Relaxed structures from a DFT study of Mo on Ni's site at the 1/2⟨110⟩ edge dislocation in Ni (Fm-3m)

They can include metastable forms and reference structures, such as a clean host or a free molecule. Learned potentials proposed many of the starting structures, and made any amorphous part.

The defect in the dipole's cell (MoNi743, net moment 474.3 μB), relaxed in RPBE with the first 504 atoms held:
744
Lattice="39.1815 0 0 0.065 24.6281 2.177 0 0 8.7077" pbc="T T T"
Ni 5.108 1.244 0.644
Ni 7.734 1.296 0.631
Ni 10.379 1.299 0.629
Ni 13.014 1.258 0.639
Ni 28.683 6.847 0.636
Ni 23.668 6.92 0.636
Ni 26.174 6.865 0.636
Ni 31.193 6.863 0.636
Ni 33.701 6.915 0.635
Ni 21.172 7.009 0.636
Ni 36.202 7.001 0.634
Ni 18.698 7.128 0.649
Ni 38.684 7.111 0.64
Ni 31.269 0.728 0.726
Ni 33.866 0.796 0.716
Ni 36.464 0.9 0.699
Ni 18.248 1.038 0.679
Ni 39.068 1.021 0.682
Ni 2.495 1.144 0.663
Ni 15.633 1.165 0.658
Ni 1.95 7.242 0.672
Ni 16.267 7.271 0.694
Ni 4.35 7.377 0.751
Ni 13.881 7.39 0.792
Ni 6.726 7.414 0.866
Ni 9.112 7.386 0.933
Ni 11.504 7.396 0.901
Ni 17.029 3.124 1.344
Ni 3.725 3.226 1.322
Ni 14.4 3.247 1.309
Ni 6.372 3.305 1.284
Ni 9.052 3.316 1.261
Ni 11.738 3.307 1.273
Ni 24.807 2.797 1.403
Ni 27.382 2.752 1.409
Ni 29.956 2.751 1.409
Ni 32.53 2.794 1.404
Ni 22.227 2.881 1.39
Ni 35.106 2.874 1.392
Ni 19.637 2.994 1.37
Ni 37.691 2.981 1.375
Ni 1.107 3.103 1.352
Ni 29.931 8.911 1.356
Ni 32.411 8.943 1.363
Ni 34.887 9.013 1.372
Ni 37.35 9.117 1.386
Ni 0.614 9.246 1.412
Ni 17.6 9.268 1.424
Ni 34.765 15.207 1.408
Ni 3.046 9.382 1.454
Ni 15.171 9.404 1.471
Ni 5.475 9.473 1.51
Ni 12.743 9.474 1.529
Ni 37.196 15.342 1.452
Ni 0.458 15.472 1.48
Ni 2.919 15.581 1.495
Ni 5.393 15.655 1.505
Ni 7.874 15.692 1.512
Ni 10.355 15.694 1.513
Ni 12.835 15.663 1.506
Ni 7.901 9.487 1.557
Ni 10.321 9.48 1.565
Ni 7.706 5.32 1.839
Ni 10.4 5.315 1.826
Ni 4.979 5.29 1.928
Ni 13.115 5.297 1.888
Ni 18.449 5.08 2.047
Ni 2.304 5.186 2.016
Ni 15.824 5.208 1.991
Ni 26.131 4.813 2.101
Ni 28.675 4.793 2.104
Ni 31.219 4.811 2.102
Ni 23.583 4.872 2.093
Ni 33.765 4.868 2.095
Ni 21.026 4.964 2.076
Ni 36.318 4.956 2.081
Ni 38.884 5.065 2.058
Ni 33.618 11.035 2.101
Ni 36.073 11.129 2.122
Ni 38.519 11.255 2.146
Ni 6.521 23.87 2.143
Ni 9.123 23.899 2.14
Ni 11.729 23.88 2.143
Ni 1.777 11.389 2.175
Ni 4.22 11.498 2.208
Ni 13.998 11.509 2.219
Ni 6.668 11.551 2.242
Ni 35.863 17.345 2.189
Ni 38.304 17.478 2.225
Ni 1.602 17.592 2.234
Ni 4.101 17.68 2.233
Ni 6.608 17.737 2.232
Ni 11.627 17.743 2.233
Ni 9.118 17.758 2.233
Ni 32.679 23.351 2.227
Ni 35.293 23.446 2.207
Ni 37.903 23.568 2.189
Ni 1.325 23.69 2.171
Ni 3.924 23.797 2.155
Ni 14.329 23.814 2.152
Ni 9.111 11.559 2.261
Ni 11.552 11.55 2.251
Ni 1.19 1.083 2.85
Ni 16.941 1.103 2.846
Ni 3.801 1.199 2.83
Ni 14.324 1.217 2.825
Ni 6.419 1.277 2.813
Ni 9.055 1.302 2.806
Ni 11.7 1.285 2.81
Ni 29.938 6.85 2.813
Ni 24.92 6.888 2.813
Ni 27.428 6.852 2.813
Ni 32.447 6.885 2.813
Ni 22.418 6.961 2.812
Ni 34.953 6.954 2.812
Ni 19.931 7.065 2.817
Ni 37.446 7.053 2.812
Ni 0.732 7.174 2.829
Ni 17.476 7.196 2.843
Ni 34.812 13.142 2.85
Ni 29.968 0.711 2.905
Ni 32.568 0.757 2.899
Ni 35.164 0.845 2.885
Ni 37.765 0.959 2.868
Ni 3.156 7.313 2.882
Ni 15.07 7.342 2.914
Ni 37.253 13.266 2.881
Ni 0.512 13.399 2.909
Ni 2.961 13.516 2.931
Ni 5.305 19.762 2.947
Ni 7.85 19.805 2.942
Ni 10.393 19.809 2.942
Ni 12.938 19.773 2.947
Ni 5.539 7.412 2.986
Ni 12.693 7.405 3.028
Ni 5.42 13.593 2.951
Ni 7.882 13.627 2.967
Ni 10.342 13.628 2.97
Ni 12.802 13.6 2.956
Ni 36.792 19.465 3.01
Ni 0.195 19.583 2.977
Ni 2.755 19.685 2.958
Ni 7.917 7.398 3.088
Ni 10.31 7.385 3.107
Ni 34.149 19.347 3.078
Ni 7.709 3.316 3.446
Ni 10.396 3.313 3.439
Ni 38.988 3.041 3.541
Ni 18.335 3.058 3.535
Ni 2.413 3.166 3.515
Ni 15.718 3.189 3.505
Ni 5.044 3.275 3.48
Ni 13.074 3.287 3.467
Ni 31.171 8.923 3.536
Ni 33.65 8.973 3.544
Ni 28.669 2.746 3.586
Ni 23.518 2.835 3.574
Ni 26.095 2.769 3.584
Ni 31.243 2.767 3.585
Ni 33.817 2.83 3.576
Ni 20.934 2.935 3.558
Ni 36.397 2.925 3.561
Ni 36.121 9.061 3.555
Ni 38.576 9.179 3.574
Ni 1.832 9.315 3.608
Ni 16.385 9.34 3.623
Ni 35.98 15.273 3.609
Ni 38.416 15.409 3.645
Ni 3.975 21.765 3.647
Ni 6.55 21.832 3.638
Ni 11.697 21.841 3.638
Ni 14.274 21.78 3.647
Ni 9.123 21.859 3.636
Ni 4.26 9.437 3.658
Ni 13.957 9.45 3.677
Ni 6.689 9.487 3.714
Ni 9.111 9.482 3.743
Ni 11.531 9.481 3.729
Ni 1.686 15.53 3.666
Ni 4.155 15.623 3.677
Ni 6.633 15.678 3.686
Ni 9.115 15.697 3.69
Ni 11.595 15.683 3.687
Ni 35.373 21.423 3.711
Ni 37.983 21.548 3.684
Ni 1.394 21.666 3.663
Ni 9.055 5.318 4.001
Ni 11.751 5.312 4.023
Ni 6.346 5.315 4.052
Ni 14.48 5.262 4.12
Ni 19.742 5.019 4.241
Ni 37.598 5.008 4.248
Ni 0.997 5.125 4.218
Ni 17.145 5.144 4.201
Ni 3.63 5.245 4.156
Ni 24.858 4.838 4.275
Ni 27.404 4.798 4.28
Ni 29.947 4.797 4.28
Ni 32.491 4.835 4.277
Ni 22.306 4.915 4.263
Ni 35.04 4.909 4.266
Ni 32.387 11.005 4.269
Ni 34.847 11.077 4.288
Ni 37.297 11.19 4.31
Ni 0.557 11.322 4.337
Ni 34.66 17.274 4.329
Ni 2.625 23.747 4.339
Ni 5.222 23.839 4.325
Ni 15.63 23.765 4.337
Ni 7.821 23.89 4.318
Ni 10.426 23.895 4.318
Ni 13.029 23.852 4.323
Ni 2.998 11.449 4.368
Ni 5.444 11.532 4.402
Ni 12.774 11.536 4.413
Ni 15.22 11.467 4.377
Ni 7.89 11.559 4.431
Ni 10.331 11.557 4.436
Ni 37.078 17.414 4.389
Ni 0.359 17.538 4.409
Ni 2.849 17.64 4.411
Ni 5.354 17.713 4.409
Ni 12.881 17.723 4.41
Ni 7.863 17.752 4.409
Ni 10.373 17.755 4.41
Ni 33.986 23.393 4.394
Ni 36.598 23.506 4.375
Ni 39.206 23.63 4.357
Ni 18.248 1.038 5.032
Ni 39.068 1.021 5.036
Ni 2.495 1.144 5.017
Ni 5.109 1.244 4.998
Ni 15.633 1.165 5.012
Ni 7.734 1.296 4.985
Ni 10.379 1.299 4.983
Ni 13.014 1.258 4.993
Ni 28.683 6.847 4.99
Ni 23.668 6.92 4.989
Ni 26.174 6.865 4.99
Ni 31.193 6.863 4.99
Ni 33.701 6.915 4.989
Ni 21.172 7.009 4.99
Ni 36.202 7.001 4.988
Ni 18.698 7.128 5.003
Ni 38.684 7.111 4.994
Ni 1.95 7.242 5.026
Ni 16.267 7.271 5.048
Ni 33.589 13.097 5.01
Ni 36.033 13.2 5.043
Ni 31.269 0.728 5.08
Ni 33.866 0.796 5.069
Ni 36.464 0.9 5.053
Ni 4.35 7.376 5.105
Ni 13.881 7.39 5.146
Ni 38.473 13.333 5.073
Ni 1.735 13.461 5.097
Ni 4.189 13.56 5.118
Ni 6.651 13.615 5.137
Ni 9.112 13.63 5.148
Ni 11.572 13.618 5.142
Ni 14.032 13.571 5.123
Ni 1.477 19.636 5.143
Ni 4.031 19.727 5.128
Ni 6.578 19.788 5.12
Ni 9.122 19.812 5.119
Ni 11.665 19.796 5.121
Ni 6.726 7.414 5.22
Ni 35.48 19.403 5.214
Ni 38.089 19.525 5.168
Ni 9.112 7.386 5.287
Ni 11.504 7.395 5.255
Ni 6.372 3.305 5.638
Ni 9.051 3.316 5.615
Ni 11.738 3.307 5.626
Ni 22.227 2.881 5.744
Ni 35.106 2.874 5.746
Ni 19.637 2.994 5.724
Ni 37.691 2.981 5.728
Ni 1.107 3.103 5.706
Ni 17.029 3.124 5.698
Ni 3.725 3.226 5.675
Ni 14.4 3.247 5.663
Ni 29.931 8.911 5.71
Ni 32.411 8.943 5.716
Ni 34.887 9.013 5.726
Ni 37.35 9.117 5.739
Ni 24.807 2.797 5.757
Ni 27.382 2.752 5.762
Ni 29.956 2.751 5.763
Ni 32.53 2.794 5.758
Ni 0.614 9.246 5.765
Ni 17.6 9.268 5.778
Ni 3.046 9.382 5.808
Ni 15.171 9.404 5.825
Ni 34.765 15.207 5.761
Ni 37.196 15.342 5.806
Ni 0.458 15.472 5.834
Ni 2.919 15.581 5.849
Ni 0.1 21.609 5.85
Ni 2.686 21.719 5.832
Ni 5.263 21.803 5.819
Ni 12.985 21.815 5.818
Ni 7.837 21.851 5.813
Ni 10.41 21.855 5.814
Ni 5.475 9.473 5.864
Ni 7.901 9.487 5.911
Ni 10.321 9.48 5.919
Ni 12.743 9.474 5.883
Ni 5.393 15.655 5.858
Ni 7.874 15.692 5.866
Ni 10.355 15.694 5.867
Ni 12.835 15.663 5.86
Ni 34.06 21.365 5.905
Ni 36.681 21.485 5.874
Ni 7.706 5.32 6.193
Ni 10.4 5.315 6.18
Ni 13.115 5.297 6.241
Ni 15.824 5.208 6.345
Ni 4.98 5.29 6.282
Ni 23.583 4.872 6.447
Ni 33.765 4.868 6.449
Ni 21.026 4.964 6.43
Ni 36.318 4.956 6.435
Ni 18.449 5.08 6.401
Ni 38.884 5.065 6.412
Ni 2.304 5.186 6.37
Ni 26.131 4.813 6.455
Ni 28.675 4.793 6.458
Ni 31.219 4.811 6.456
Ni 33.618 11.035 6.455
Ni 36.073 11.129 6.476
Ni 38.519 11.255 6.5
Ni 1.777 11.389 6.529
Ni 35.863 17.345 6.543
Ni 37.903 23.568 6.542
Ni 1.325 23.69 6.525
Ni 3.924 23.797 6.508
Ni 14.329 23.814 6.506
Ni 6.521 23.87 6.497
Ni 9.123 23.899 6.494
Ni 11.729 23.88 6.496
Ni 4.22 11.498 6.562
Ni 13.998 11.509 6.572
Ni 6.668 11.551 6.596
Ni 9.111 11.559 6.614
Ni 11.552 11.55 6.605
Ni 38.304 17.478 6.579
Ni 1.602 17.592 6.588
Ni 4.101 17.68 6.587
Ni 6.608 17.737 6.586
Ni 11.627 17.743 6.587
Ni 9.118 17.758 6.587
Ni 32.679 23.351 6.581
Ni 35.293 23.446 6.561
Ni 35.164 0.845 7.239
Ni 37.765 0.959 7.222
Ni 1.19 1.083 7.204
Ni 16.941 1.103 7.2
Ni 3.801 1.199 7.184
Ni 14.324 1.217 7.179
Ni 6.419 1.277 7.167
Ni 9.056 1.302 7.16
Ni 11.699 1.285 7.164
Ni 29.938 6.85 7.167
Ni 24.92 6.888 7.167
Ni 27.428 6.852 7.167
Ni 32.447 6.885 7.167
Ni 22.418 6.961 7.166
Ni 34.953 6.954 7.166
Ni 19.931 7.065 7.171
Ni 37.446 7.053 7.167
Ni 0.732 7.174 7.183
Ni 17.476 7.196 7.197
Ni 3.156 7.313 7.236
Ni 34.812 13.142 7.204
Ni 37.253 13.266 7.235
Ni 29.968 0.711 7.259
Ni 32.568 0.757 7.253
Ni 15.07 7.342 7.268
Ni 5.539 7.412 7.34
Ni 0.512 13.399 7.263
Ni 2.961 13.516 7.285
Ni 5.42 13.593 7.305
Ni 7.882 13.627 7.321
Ni 10.342 13.628 7.324
Ni 12.802 13.6 7.31
Ni 0.195 19.583 7.331
Ni 2.755 19.685 7.312
Ni 5.305 19.762 7.3
Ni 7.85 19.805 7.296
Ni 10.393 19.809 7.296
Ni 12.938 19.773 7.301
Ni 7.917 7.398 7.442
Ni 12.694 7.405 7.382
Ni 34.149 19.347 7.432
Ni 36.792 19.465 7.364
Ni 10.31 7.385 7.461
Ni 5.044 3.275 7.834
Ni 7.709 3.316 7.8
Ni 10.396 3.314 7.793
Ni 13.074 3.287 7.821
Ni 28.669 2.746 7.94
Ni 23.518 2.835 7.928
Ni 26.095 2.769 7.938
Ni 31.243 2.767 7.939
Ni 33.817 2.83 7.93
Ni 20.934 2.935 7.912
Ni 36.397 2.925 7.915
Ni 38.988 3.041 7.895
Ni 18.335 3.058 7.889
Ni 2.413 3.167 7.869
Ni 15.718 3.19 7.859
Ni 31.171 8.923 7.89
Ni 33.65 8.973 7.898
Ni 36.121 9.061 7.909
Ni 38.576 9.179 7.928
Ni 1.832 9.315 7.962
Ni 16.385 9.34 7.977
Ni 4.26 9.437 8.012
Ni 13.957 9.45 8.031
Ni 35.98 15.273 7.963
Ni 38.416 15.409 7.999
Ni 1.686 15.53 8.02
Ni 4.155 15.623 8.031
Ni 6.633 15.678 8.04
Ni 9.115 15.697 8.045
Ni 11.595 15.683 8.042
Ni 37.984 21.548 8.038
Ni 1.394 21.666 8.017
Ni 3.975 21.765 8.001
Ni 6.55 21.832 7.992
Ni 11.697 21.841 7.992
Ni 14.274 21.78 8.001
Ni 9.123 21.859 7.99
Ni 6.689 9.487 8.068
Ni 9.111 9.482 8.098
Ni 11.531 9.481 8.083
Ni 35.373 21.423 8.065
Ni 6.346 5.315 8.406
Ni 9.054 5.318 8.355
Ni 11.751 5.312 8.377
Ni 3.63 5.245 8.51
Ni 14.48 5.262 8.474
Ni 24.858 4.838 8.629
Ni 27.404 4.798 8.634
Ni 29.947 4.797 8.635
Ni 32.491 4.835 8.631
Ni 22.306 4.915 8.617
Ni 35.04 4.909 8.62
Ni 19.742 5.019 8.595
Ni 37.598 5.008 8.602
Ni 0.997 5.125 8.572
Ni 17.145 5.144 8.556
Ni 32.387 11.005 8.623
Ni 34.847 11.077 8.642
Ni 37.297 11.19 8.664
Ni 0.557 11.322 8.691
Ni 2.998 11.449 8.722
Ni 15.22 11.467 8.731
Ni 34.66 17.274 8.683
Ni 37.078 17.414 8.743
Ni 33.986 23.393 8.749
Ni 36.598 23.506 8.729
Ni 39.206 23.63 8.711
Ni 2.625 23.747 8.694
Ni 5.222 23.839 8.679
Ni 15.63 23.765 8.691
Ni 7.821 23.89 8.672
Ni 10.426 23.895 8.672
Ni 13.029 23.852 8.677
Ni 5.444 11.532 8.757
Ni 12.774 11.536 8.767
Ni 7.89 11.559 8.785
Ni 10.331 11.557 8.79
Ni 0.359 17.538 8.763
Ni 2.85 17.64 8.765
Ni 5.354 17.713 8.763
Ni 12.881 17.723 8.764
Ni 7.863 17.752 8.763
Ni 10.373 17.755 8.764
Ni 33.589 13.097 9.364
Ni 36.033 13.2 9.397
Ni 38.473 13.333 9.427
Ni 1.735 13.461 9.452
Ni 4.189 13.56 9.472
Ni 6.651 13.615 9.491
Ni 9.112 13.63 9.502
Ni 11.572 13.618 9.496
Ni 14.032 13.571 9.477
Ni 38.089 19.525 9.522
Ni 1.477 19.636 9.497
Ni 4.031 19.727 9.482
Ni 6.578 19.788 9.475
Ni 9.121 19.812 9.473
Ni 11.665 19.796 9.475
Ni 35.48 19.403 9.569
Ni 36.681 21.485 10.228
Ni 0.1 21.609 10.204
Ni 2.686 21.719 10.186
Ni 5.263 21.803 10.173
Ni 12.985 21.815 10.173
Ni 7.837 21.851 10.168
Ni 10.41 21.855 10.168
Ni 34.06 21.365 10.259
Ni 26.062 0.735 0.725
Ni 28.667 0.708 0.728
Ni 23.459 0.805 0.714
Ni 20.856 0.913 0.698
Ni 25.074 15.128 1.346
Ni 32.339 15.125 1.35
Ni 24.97 8.946 1.365
Ni 27.45 8.911 1.357
Ni 22.498 9.019 1.376
Ni 20.04 9.128 1.394
Ni 22.63 15.213 1.402
Ni 20.199 15.341 1.447
Ni 17.761 15.485 1.477
Ni 15.304 15.593 1.494
Ni 28.733 17.22 1.935
Ni 26.346 17.195 1.976
Ni 31.106 17.194 1.987
Ni 23.775 11.04 2.104
Ni 26.235 10.987 2.085
Ni 28.695 10.973 2.075
Ni 31.156 10.986 2.083
Ni 21.322 11.137 2.127
Ni 33.472 17.215 2.102
Mo 23.929 17.279 2.091
Ni 18.879 11.271 2.152
Ni 16.441 11.409 2.183
Ni 21.502 17.342 2.185
Ni 19.073 17.491 2.223
Ni 16.616 17.608 2.233
Ni 14.131 17.693 2.233
Ni 27.411 23.316 2.24
Ni 30.053 23.308 2.239
Ni 24.775 23.365 2.228
Ni 22.151 23.461 2.208
Ni 19.539 23.582 2.188
Ni 16.93 23.709 2.169
Ni 27.479 13.047 2.788
Ni 29.92 13.045 2.788
Ni 25.034 13.07 2.817
Ni 32.365 13.066 2.815
Ni 27.364 0.715 2.905
Ni 24.76 0.763 2.897
Ni 22.159 0.855 2.884
Ni 19.552 0.975 2.866
Ni 22.588 13.148 2.851
Ni 20.149 13.276 2.882
Ni 17.708 13.416 2.91
Ni 15.26 13.53 2.934
Ni 20.634 19.481 3.022
Ni 18.047 19.601 2.983
Ni 15.486 19.703 2.96
Ni 23.306 19.404 3.132
Ni 26.011 19.297 3.183
Ni 28.721 19.288 3.221
Ni 31.426 19.288 3.183
Ni 26.209 8.925 3.537
Ni 28.69 8.908 3.532
Ni 23.733 8.978 3.547
Ni 26.286 15.12 3.502
Ni 28.705 15.122 3.477
Ni 31.124 15.117 3.501
Ni 21.267 9.07 3.56
Ni 18.818 9.197 3.583
Ni 23.854 15.16 3.561
Ni 33.552 15.156 3.557
Ni 21.421 15.279 3.61
Ni 18.987 15.423 3.641
Ni 16.537 15.546 3.664
Ni 14.071 15.634 3.678
Ni 32.739 21.32 3.747
Ni 22.044 21.458 3.72
Ni 19.449 21.564 3.688
Ni 16.855 21.684 3.664
Ni 24.724 21.346 3.756
Ni 27.387 21.296 3.782
Ni 30.07 21.288 3.78
Ni 27.523 17.215 4.126
Ni 29.909 17.211 4.126
Ni 25.141 17.189 4.237
Ni 32.284 17.189 4.22
Ni 25.005 11.009 4.271
Ni 27.465 10.978 4.255
Ni 29.925 10.976 4.254
Ni 22.547 11.083 4.292
Ni 20.1 11.203 4.315
Ni 17.66 11.342 4.343
Ni 22.733 17.293 4.336
Ni 20.317 17.427 4.384
Ni 17.863 17.554 4.408
Ni 15.379 17.655 4.411
Ni 26.093 23.334 4.411
Ni 28.731 23.305 4.418
Ni 31.368 23.322 4.411
Ni 23.461 23.405 4.394
Ni 20.838 23.527 4.379
Ni 18.232 23.648 4.356
Ni 28.699 13.046 4.961
Ni 23.81 13.09 5.021
Ni 26.256 13.056 4.977
Ni 31.142 13.051 4.976
Ni 21.369 13.21 5.044
Ni 26.061 0.733 5.078
Ni 28.666 0.707 5.082
Ni 23.459 0.804 5.068
Ni 20.857 0.91 5.052
Ni 18.929 13.348 5.073
Ni 16.485 13.478 5.099
Ni 14.211 19.742 5.13
Ni 16.765 19.654 5.147
Ni 21.946 19.42 5.235
Ni 19.337 19.541 5.178
Ni 24.67 19.32 5.33
Ni 32.792 19.307 5.309
Ni 27.374 19.29 5.387
Ni 30.07 19.285 5.388
Ni 24.971 8.946 5.718
Ni 27.45 8.912 5.71
Ni 22.498 9.019 5.729
Ni 20.04 9.13 5.747
Ni 25.068 15.129 5.711
Ni 27.493 15.124 5.661
Ni 29.913 15.119 5.661
Ni 32.337 15.126 5.704
Ni 22.637 15.216 5.762
Ni 20.206 15.352 5.802
Ni 17.764 15.487 5.831
Ni 15.306 15.595 5.848
Ni 15.563 21.736 5.832
Ni 26.049 21.309 5.945
Ni 31.409 21.295 5.943
Ni 23.382 21.372 5.902
Ni 20.753 21.5 5.883
Ni 18.15 21.626 5.853
Ni 28.726 21.289 5.962
Ni 26.332 17.205 6.344
Ni 28.712 17.22 6.288
Ni 31.097 17.195 6.341
Ni 26.235 10.989 6.439
Ni 28.696 10.974 6.428
Ni 31.156 10.986 6.436
Ni 23.935 17.226 6.443
Ni 23.775 11.036 6.462
Ni 21.322 11.138 6.48
Ni 18.878 11.27 6.504
Ni 16.44 11.409 6.536
Ni 33.47 17.216 6.455
Ni 21.52 17.349 6.53
Ni 19.536 23.584 6.545
Ni 16.93 23.709 6.524
Ni 19.097 17.492 6.576
Ni 16.626 17.608 6.587
Ni 14.131 17.693 6.587
Ni 27.408 23.313 6.593
Ni 30.051 23.307 6.593
Ni 24.772 23.363 6.575
Ni 22.154 23.455 6.562
Ni 27.479 13.048 7.142
Ni 29.92 13.045 7.142
Ni 22.158 0.855 7.237
Ni 19.553 0.973 7.219
Ni 22.587 13.148 7.207
Ni 25.035 13.071 7.174
Ni 32.365 13.066 7.169
Ni 20.145 13.273 7.235
Ni 27.363 0.715 7.258
Ni 24.76 0.764 7.251
Ni 17.707 13.414 7.263
Ni 15.259 13.53 7.288
Ni 18.05 19.599 7.337
Ni 15.488 19.701 7.313
Ni 23.302 19.358 7.446
Ni 20.645 19.474 7.381
Ni 26.03 19.304 7.538
Ni 31.426 19.288 7.536
Ni 28.723 19.289 7.574
Ni 28.705 15.122 7.831
Ni 26.209 8.924 7.89
Ni 28.69 8.907 7.886
Ni 23.733 8.977 7.9
Ni 21.267 9.069 7.913
Ni 18.817 9.196 7.937
Ni 26.285 15.123 7.855
Ni 31.125 15.116 7.855
Ni 23.854 15.161 7.907
Ni 33.552 15.156 7.91
Ni 21.416 15.269 7.957
Ni 18.984 15.419 7.995
Ni 16.535 15.545 8.017
Ni 14.07 15.634 8.031
Ni 19.452 21.561 8.043
Ni 16.856 21.683 8.018
Ni 24.709 21.349 8.088
Ni 27.385 21.298 8.136
Ni 30.07 21.289 8.133
Ni 32.739 21.32 8.101
Ni 22.072 21.43 8.071
Ni 25.133 17.214 8.548
Ni 27.517 17.215 8.48
Ni 29.908 17.212 8.479
Ni 25.005 11.007 8.626
Ni 27.467 10.972 8.607
Ni 29.927 10.975 8.607
Ni 22.547 11.082 8.647
Ni 32.284 17.189 8.572
Ni 22.722 17.265 8.645
Ni 20.096 11.194 8.667
Ni 17.658 11.341 8.697
Ni 20.312 17.417 8.736
Ni 23.462 23.405 8.748
Ni 20.846 23.516 8.729
Ni 18.234 23.647 8.71
Ni 17.862 17.552 8.76
Ni 15.379 17.654 8.763
Ni 26.088 23.331 8.764
Ni 28.73 23.305 8.771
Ni 31.368 23.322 8.765
Ni 26.264 13.039 9.327
Ni 28.702 13.041 9.314
Ni 31.143 13.05 9.33
Ni 23.81 13.103 9.366
Ni 21.359 13.188 9.393
Ni 18.926 13.344 9.426
Ni 16.484 13.477 9.453
Ni 19.344 19.536 9.531
Ni 14.212 19.742 9.483
Ni 16.767 19.653 9.501
Ni 21.974 19.411 9.589
Ni 27.39 19.295 9.746
Ni 30.071 19.286 9.742
Ni 32.793 19.306 9.663
Ni 24.691 19.355 9.662
Ni 27.501 15.112 10.012
Ni 29.917 15.117 10.014
Ni 20.76 21.494 10.23
Ni 18.153 21.624 10.206
Ni 15.564 21.736 10.185
Ni 26.055 21.319 10.304
Ni 28.731 21.293 10.317
Ni 31.409 21.296 10.297
Ni 23.388 21.39 10.266
